Relaxed crystal structures

LiAlHO (P63/mmc), relaxed in r2SCAN+rVV10:
{"group": "P6_3/mmc", "cell": {"a": 2.76, "c": 21.669}, "sites": [["Li", "4f", "1/3", "2/3", 0.1115], ["Al", "2a", 0, 0, 0], ["Al", "2c", "1/3", "2/3", 0.25], ["O", "4f", "1/3", "2/3", 0.5472], ["H", "4f", "1/3", "2/3", 0.6717]]}

LiAlHO (Pm), relaxed in r2SCAN+rVV10:
{"group": "Pm", "cell": {"a": 6.941, "b": 2.998, "c": 4.802, "beta": 110.25}, "sites": [["Al", "1a", 0.205, 0, 0], ["Al", "1a", 0.8284, 0, 0.0212], ["O", "1b", 0.3312, 0.5, 0.1683], ["O", "1b", 0.7985, 0.5, 0.2067], ["Li", "1b", 0.1287, 0.5, 0.4162], ["Li", "1b", 0.609, 0.5, 0.4131], ["H", "1a", 0.21, 0, 0.6524], ["H", "1a", 0.6436, 0, 0.6849]]}

LiAlHO (Cm), relaxed in r2SCAN+rVV10:
{"group": "Cm", "cell": {"a": 4.858, "b": 8.392, "c": 32.361, "beta": 89.6}, "sites": [["Al", "2a", 0.3333, 0, 0], ["Al", "4b", 0.3328, 0.333, 0.0004], ["Al", "2a", 0.0009, 0, 0.0749], ["Al", "4b", 0.0001, 0.3334, 0.0747], ["O", "2a", -0.0021, 0, 0.1354], ["O", "4b", -0.002, 0.3333, 0.1354], ["Al", "2a", 0.3299, 0, 0.1655], ["Al", "4b", 0.3298, 0.3333, 0.1655], ["O", "2a", 0.6618, 0, 0.1972], ["O", "4b", 0.6618, 0.3333, 0.1972], ["Li", "2a", -0.0064, 0, 0.2379], ["Li", "4b", -0.0064, 0.3333, 0.2379], ["O", "2a", 0.3255, 0, 0.2797], ["O", "4b", 0.3255, 0.3333, 0.2797], ["Al", "2a", 0.6575, 0, 0.3108], ["Al", "4b", 0.6575, 0.3333, 0.3108], ["O", "2a", -0.0105, 0, 0.3424], ["O", "4b", -0.0106, 0.3334, 0.3424], ["Li", "2a", 0.3213, 0, 0.383], ["Li", "4b", 0.3213, 0.3333, 0.3831], ["O", "2a", 0.6544, 0, 0.4249], ["O", "4b", 0.6526, 0.3327, 0.4249], ["Al", "2a", -0.0141, 0, 0.456], ["Al", "4b", -0.0152, 0.3337, 0.456], ["O", "2a", 0.3171, 0, 0.487], ["O", "4b", 0.3172, 0.3334, 0.4879], ["Li", "2a", 0.6565, 0, 0.5285], ["Li", "4b", 0.6451, 0.3294, 0.5287], ["H", "2a", 0.0241, 0, 0.5631], ["H", "4b", 0.4599, 0.1458, 0.5627], ["Al", "2a", 0.3156, 0, 0.5948], ["H", "2a", 0.596, 0, 0.6275], ["H", "4b", 0.1642, 0.1456, 0.6276], ["Li", "2a", -0.0553, 0, 0.655], ["Li", "4b", -0.0347, 0.3253, 0.6622], ["H", "2a", 0.3619, 0, 0.6967], ["H", "4b", 0.7933, 0.1454, 0.6929], ["Al", "2a", 0.6551, 0, 0.7263], ["H", "2a", 0.9394, 0, 0.7582], ["H", "4b", 0.5095, 0.1464, 0.7596], ["Li", "2a", 0.289, 0, 0.7867], ["Li", "4b", 0.3107, 0.3251, 0.7936], ["H", "2a", 0.7066, 0, 0.828], ["H", "4b", 0.1382, 0.1452, 0.8246], ["Al", "2a", -0.0023, 0, 0.8578], ["H", "2a", 0.2893, 0, 0.8904], ["H", "4b", 0.858, 0.1457, 0.892], ["Li", "2a", 0.6599, 0, 0.9245], ["Li", "4b", 0.6737, 0.329, 0.9237]]}

LiAlHO (Cm), relaxed in r2SCAN+rVV10:
{"group": "Cm", "cell": {"a": 86.863, "b": 2.856, "c": 5.577, "beta": 91.89}, "sites": [["Al", "2a", 0.0126, 0, 0.755], ["Al", "2a", 0.9873, 0, 0.2423], ["Al", "2a", 0.5209, 0, 0.2466], ["Al", "2a", 0.4801, 0, 0.7369], ["O", "2a", 0.0218, 0, 0.0366], ["O", "2a", 0.9777, 0, 0.956], ["O", "2a", 0.0231, 0, 0.4869], ["O", "2a", 0.9774, 0, 0.5161], ["O", "2a", 0.4992, 0, 0.2516], ["O", "2a", 0.5012, 0, 0.7428], ["Al", "2a", 0.5786, 0, 0.5338], ["Al", "2a", 0.5545, 0, 0.0225], ["Al", "2a", 0.0876, 0, 0.0264], ["Al", "2a", 0.0456, 0, 0.5286], ["O", "2a", 0.5881, 0, 0.8148], ["O", "2a", 0.5449, 0, 0.7417], ["O", "2a", 0.5896, 0, 0.2686], ["O", "2a", 0.5435, 0, 0.2881], ["O", "2a", 0.0661, 0, 0.037], ["O", "2a", 0.067, 0, 0.5195], ["Al", "2a", 0.1451, 0, 0.315], ["Al", "2a", 0.1211, 0, 0.8034], ["Al", "2a", 0.6542, 0, 0.8212], ["Al", "2a", 0.612, 0, 0.3122], ["O", "2a", 0.1553, 0, 0.5949], ["O", "2a", 0.1113, 0, 0.5238], ["O", "2a", 0.1556, 0, 0.0479], ["O", "2a", 0.11, 0, 0.0689], ["O", "2a", 0.6326, 0, 0.8143], ["O", "2a", 0.6335, 0, 0.3053], ["Li", "2a", 0.178, 0, 0.0995], ["Li", "2a", 0.1779, 0, 0.5657], ["H", "2a", 0.6799, 0, 0.3337], ["H", "2a", 0.676, 0, 0.8305], ["H", "2a", 0.2014, 0, 0.0891], ["H", "2a", 0.2014, 0, 0.5998], ["Li", "2a", 0.7014, 0, 0.3448], ["Li", "2a", 0.7018, 0, 0.8445], ["Li", "2a", 0.2246, 0, 0.1067], ["Li", "2a", 0.2246, 0, 0.6061], ["H", "2a", 0.7245, 0, 0.3563], ["H", "2a", 0.7245, 0, 0.8563], ["H", "2a", 0.2475, 0, 0.1181], ["H", "2a", 0.2475, 0, 0.6182], ["Li", "2a", 0.7476, 0, 0.3682], ["Li", "2a", 0.7476, 0, 0.8682], ["Li", "2a", 0.2706, 0, 0.13], ["Li", "2a", 0.2706, 0, 0.63], ["H", "2a", 0.7706, 0, 0.38], ["H", "2a", 0.7706, 0, 0.88], ["H", "2a", 0.2936, 0, 0.1418], ["H", "2a", 0.2936, 0, 0.6418], ["Li", "2a", 0.7937, 0, 0.3918], ["Li", "2a", 0.7937, 0, 0.8918], ["Li", "2a", 0.3167, 0, 0.1537], ["Li", "2a", 0.3167, 0, 0.6537], ["H", "2a", 0.8166, 0, 0.4036], ["H", "2a", 0.8166, 0, 0.9036], ["H", "2a", 0.3398, 0, 0.1655], ["H", "2a", 0.3397, 0, 0.6654], ["Li", "2a", 0.8398, 0, 0.4156], ["Li", "2a", 0.8398, 0, 0.9154], ["Li", "2a", 0.3633, 0, 0.1774], ["Li", "2a", 0.3634, 0, 0.6777], ["H", "2a", 0.8629, 0, 0.4273], ["H", "2a", 0.8628, 0, 0.9274], ["Al", "2a", 0.8934, 0, 0.4433], ["Al", "2a", 0.8934, 0, 0.9429], ["Al", "2a", 0.4171, 0, 0.205], ["Al", "2a", 0.4171, 0, 0.7047], ["Al", "2a", 0.9409, 0, 0.4671], ["Al", "2a", 0.9408, 0, 0.9665]]}

LiAlHO (Pm), no spin, relaxed in r2SCAN+rVV10:
{"group": "Pm", "cell": {"a": 43.586, "b": 2.859, "c": 5.572, "beta": 88.21}, "sites": [["Al", "1a", 0.0256, 0, 0.749], ["Al", "1a", 0.9753, 0, 0.2615], ["Al", "1b", 0.0421, 0.5, 0.2321], ["Al", "1b", 0.9609, 0.5, 0.7632], ["O", "1a", 0.044, 0, 0.0213], ["O", "1a", 0.956, 0, 0.9848], ["O", "1a", 0.0466, 0, 0.4704], ["O", "1a", 0.9554, 0, 0.5454], ["O", "1b", 0.9988, 0.5, 0.259], ["O", "1b", 0.0029, 0.5, 0.7483], ["Al", "1b", 0.1571, 0.5, 0.4619], ["Al", "1b", 0.1092, 0.5, 0.9747], ["Al", "1a", 0.1751, 0, 0.9453], ["Al", "1a", 0.0913, 0, 0.4895], ["O", "1b", 0.1761, 0.5, 0.7333], ["O", "1b", 0.0901, 0.5, 0.7033], ["O", "1b", 0.1791, 0.5, 0.1857], ["O", "1b", 0.0872, 0.5, 0.2512], ["O", "1a", 0.1322, 0, -0.0225], ["O", "1a", 0.1341, 0, 0.459], ["Al", "1a", 0.2896, 0, 0.1766], ["Al", "1a", 0.2418, 0, 0.6891], ["Al", "1b", 0.3079, 0.5, 0.6737], ["Al", "1b", 0.2237, 0.5, 0.2069], ["O", "1a", 0.3102, 0, 0.4462], ["O", "1a", 0.2225, 0, 0.419], ["O", "1a", 0.3106, 0, 0.899], ["O", "1a", 0.2198, 0, -0.0345], ["O", "1b", 0.2648, 0.5, 0.6884], ["O", "1b", 0.2666, 0.5, 0.1784], ["Li", "1a", 0.3552, 0, -0.0718], ["Li", "1a", 0.355, 0, 0.3945], ["H", "1b", 0.3592, 0.5, 0.1604], ["H", "1b", 0.3514, 0.5, 0.6611], ["H", "1a", 0.402, 0, 0.8943], ["H", "1a", 0.402, 0, 0.4049], ["Li", "1b", 0.402, 0.5, 0.1499], ["Li", "1b", 0.4026, 0.5, 0.6493], ["Li", "1a", 0.448, 0, 0.8887], ["Li", "1a", 0.448, 0, 0.3882], ["H", "1b", 0.448, 0.5, 0.1384], ["H", "1b", 0.448, 0.5, 0.6384], ["H", "1a", 0.4939, 0, 0.8771], ["H", "1a", 0.4939, 0, 0.3773], ["Li", "1b", 0.4939, 0.5, 0.1272], ["Li", "1b", 0.4939, 0.5, 0.6272], ["Li", "1a", 0.5398, 0, 0.866], ["Li", "1a", 0.5398, 0, 0.366], ["H", "1b", 0.5398, 0.5, 0.116], ["H", "1b", 0.5398, 0.5, 0.616], ["H", "1a", 0.5857, 0, 0.8548], ["H", "1a", 0.5857, 0, 0.3548], ["Li", "1b", 0.5857, 0.5, 0.1048], ["Li", "1b", 0.5857, 0.5, 0.6048], ["Li", "1a", 0.6316, 0, 0.8435], ["Li", "1a", 0.6316, 0, 0.3435], ["H", "1b", 0.6316, 0.5, 0.0936], ["H", "1b", 0.6316, 0.5, 0.5935], ["H", "1a", 0.6776, 0, 0.8323], ["H", "1a", 0.6777, 0, 0.3323], ["Li", "1b", 0.6775, 0.5, 0.0822], ["Li", "1b", 0.6775, 0.5, 0.5824], ["Li", "1a", 0.7243, 0, 0.8209], ["Li", "1a", 0.7243, 0, 0.3208], ["H", "1b", 0.7236, 0.5, 0.0711], ["H", "1b", 0.7237, 0.5, 0.571], ["Al", "1b", 0.7857, 0.5, 0.0558], ["Al", "1b", 0.7857, 0.5, 0.5557], ["Al", "1a", 0.8324, 0, 0.7944], ["Al", "1a", 0.8326, 0, 0.2943], ["Al", "1b", 0.8793, 0.5, 0.0322], ["Al", "1b", 0.8793, 0.5, 0.5337]]}

Li4Al3H3 (R-3m), no spin, relaxed in r2SCAN+rVV10:
{"group": "R-3m", "cell": {"a": 2.842, "c": 48.683}, "sites": [["Al", "3a", 0, 0, 0], ["Al", "6c", 0, 0, 0.2863], ["Li", "6c", 0, 0, 0.4291], ["Li", "6c", 0, 0, 0.1903], ["H", "6c", 0, 0, 0.1191], ["H", "3b", 0, 0, 0.5]]}

Li3Al3H4 (R-3m), no spin, relaxed in r2SCAN+rVV10:
{"group": "R-3m", "cell": {"a": 2.846, "c": 43.974}, "sites": [["Al", "3a", 0, 0, 0], ["Al", "6c", 0, 0, 0.3856], ["H", "6c", 0, 0, 0.4252], ["Li", "6c", 0, 0, 0.219], ["H", "6c", 0, 0, 0.1404], ["Li", "3b", 0, 0, 0.5]]}

LiAlHO (P2/m), relaxed in r2SCAN+rVV10:
{"group": "P2/m", "cell": {"a": 4.861, "b": 2.805, "c": 43.044, "beta": 90.84}, "sites": [["Al", "1a", 0, 0, 0], ["Al", "1e", 0.5, 0.5, 0], ["Al", "2m", 0.6686, 0, 0.0541], ["Al", "2n", 0.1738, 0.5, 0.0533], ["H", "2m", 0.6637, 0, 0.0936], ["H", "2n", 0.1882, 0.5, 0.0939], ["Li", "2m", 0.0096, 0, 0.1065], ["H", "2m", 0.009, 0, 0.1528], ["H", "2n", 0.4404, 0.5, 0.1525], ["Al", "2m", 0.3061, 0, 0.1743], ["Li", "2n", 0.8061, 0.5, 0.173], ["H", "2n", 0.1697, 0.5, 0.1951], ["H", "2m", 0.6118, 0, 0.1936], ["Li", "2m", 0.6382, 0, 0.2377], ["H", "2m", -0.0414, 0, 0.2554], ["H", "2n", 0.4781, 0.5, 0.254], ["Li", "2m", 0.2842, 0, 0.2807], ["Li", "2n", 0.8175, 0.5, 0.2825], ["O", "2m", 0.6423, 0, 0.3129], ["O", "2n", 0.1417, 0.5, 0.3127], ["Al", "2m", -0.0219, 0, 0.3365], ["Al", "2n", 0.4785, 0.5, 0.3361], ["O", "2m", 0.3145, 0, 0.3598], ["O", "2n", 0.815, 0.5, 0.36], ["Li", "2m", 0.6518, 0, 0.3909], ["Li", "2n", 0.1526, 0.5, 0.3909], ["O", "2m", -0.0103, 0, 0.4219], ["O", "2n", 0.4896, 0.5, 0.4219], ["Al", "2m", 0.326, 0, 0.4455], ["Al", "2n", 0.8261, 0.5, 0.4454], ["O", "2m", 0.6625, 0, 0.469], ["O", "2n", 0.1625, 0.5, 0.469], ["Li", "1c", 0, 0, 0.5], ["Li", "1h", 0.5, 0.5, 0.5]]}

LiAlH4 (P2/m), no spin, relaxed in r2SCAN+rVV10:
{"group": "P2/m", "cell": {"a": 4.906, "b": 2.74, "c": 4.282, "beta": 90.47}, "sites": [["Al", "1a", 0, 0, 0], ["Li", "1e", 0.5, 0.5, 0], ["H", "2m", 0.2969, 0, 0.1969], ["H", "2n", 0.8714, 0.5, 0.2233]]}

LiAlHO (P3), relaxed in r2SCAN+rVV10:
{"group": "P3", "cell": {"a": 4.809, "c": 32.758}, "sites": [["O", "3d", 0.3415, 0.3129, 0.0329], ["O", "3d", 0.3108, -0.0045, 0.0974], ["O", "3d", 0.0257, 0.6648, 0.1639], ["O", "3d", 0.9708, 0.3297, 0.2296], ["O", "3d", 0.6899, -0.0057, 0.2953], ["O", "3d", 0.6502, 0.6641, 0.3609], ["Al", "1a", 0, 0, 0.062], ["Al", "1a", 0, 0, 0.1423], ["Al", "1a", 0, 0, 0.2578], ["Al", "1a", 0, 0, 0.3382], ["Al", "1c", "2/3", "1/3", 0.0703], ["Al", "1c", "2/3", "1/3", 0.192], ["Al", "1c", "2/3", "1/3", 0.2737], ["Al", "1c", "2/3", "1/3", 0.3855], ["Al", "1b", "1/3", "2/3", 0.0289], ["Al", "1b", "1/3", "2/3", 0.127], ["Al", "1b", "1/3", "2/3", 0.2082], ["Al", "1b", "1/3", "2/3", 0.3251], ["Li", "1b", "1/3", "2/3", 0.3978], ["H", "3d", 0.3819, 0.3482, 0.4277], ["Li", "3d", 0.33, 0.007, 0.4604], ["H", "1a", 0, 0, 0.4967], ["H", "1b", "1/3", "2/3", 0.4972], ["H", "1c", "2/3", "1/3", 0.4979], ["Li", "3d", 0.665, -0.0004, 0.5309], ["H", "3d", 0.3327, -0.0002, 0.5678], ["Li", "1a", 0, 0, 0.6013], ["Li", "1b", "1/3", "2/3", 0.6015], ["Li", "1c", "2/3", "1/3", 0.6014], ["H", "3d", 0.6662, -0.0004, 0.6383], ["Li", "3d", 0.3333, 0.0014, 0.6719], ["H", "1a", 0, 0, 0.7086], ["H", "1b", "1/3", "2/3", 0.7093], ["H", "1c", "2/3", "1/3", 0.7086], ["Li", "3d", 0.6604, -0.0063, 0.7425], ["H", "3d", 0.3333, 0.0222, 0.7791], ["Li", "1a", 0, 0, 0.8064], ["Li", "1c", "2/3", "1/3", 0.8064], ["Al", "3d", 0.3325, -0.0056, 0.8866], ["Al", "3d", 0.675, 0.009, 0.9613]]}

LiAlHO (P2/m), relaxed in r2SCAN+rVV10:
{"group": "P2/m", "cell": {"a": 6.948, "b": 2.97, "c": 4.655, "beta": 109.6}, "sites": [["Al", "2m", 0.194, 0, 0.0394], ["O", "2n", 0.3334, 0.5, 0.2061], ["H", "2m", 0.2391, 0, 0.7004], ["Li", "2n", 0.6243, 0.5, 0.3572]]}

Al2O3 (C2/m), no spin, relaxed in r2SCAN+rVV10:
{"group": "C2/m", "cell": {"a": 11.778, "b": 2.905, "c": 5.613, "beta": 104.05}, "sites": [["Al", "4i", 0.0906, 0, 0.7959], ["Al", "4i", 0.3419, 0, 0.6829], ["O", "4i", 0.1614, 0, 0.1089], ["O", "4i", 0.1733, 0, 0.5663], ["O", "4i", 0.4952, 0, 0.2569]]}

LiAlHO (P-3m1), relaxed in r2SCAN+rVV10:
{"group": "P-3m1", "cell": {"a": 2.797, "c": 20.597}, "sites": [["Li", "1a", 0, 0, 0], ["Li", "1b", 0, 0, 0.5], ["Li", "2d", "1/3", "2/3", 0.2288], ["Al", "2d", "1/3", "2/3", 0.6356], ["Al", "2d", "1/3", "2/3", 0.8859], ["O", "2c", 0, 0, 0.1633], ["O", "2d", "1/3", "2/3", 0.0648], ["H", "2d", "1/3", "2/3", 0.5504], ["H", "2d", "1/3", "2/3", 0.7208]]}

Li3Al2H4 (R-3m), no spin, relaxed in r2SCAN+rVV10:
{"group": "R-3m", "cell": {"a": 2.836, "c": 37.284}, "sites": [["Al", "6c", 0, 0, 0.3656], ["H", "6c", 0, 0, 0.412], ["Li", "6c", 0, 0, 0.2284], ["H", "6c", 0, 0, 0.1358], ["Li", "3b", 0, 0, 0.5]]}

Li3AlH4 (P-3m1), no spin, relaxed in r2SCAN+rVV10:
{"group": "P-3m1", "cell": {"a": 2.816, "c": 10.195}, "sites": [["Al", "1a", 0, 0, 0], ["H", "2c", 0, 0, 0.1722], ["Li", "2d", "1/3", "2/3", 0.2723], ["H", "2d", "1/3", "2/3", 0.6135], ["Li", "1b", 0, 0, 0.5]]}
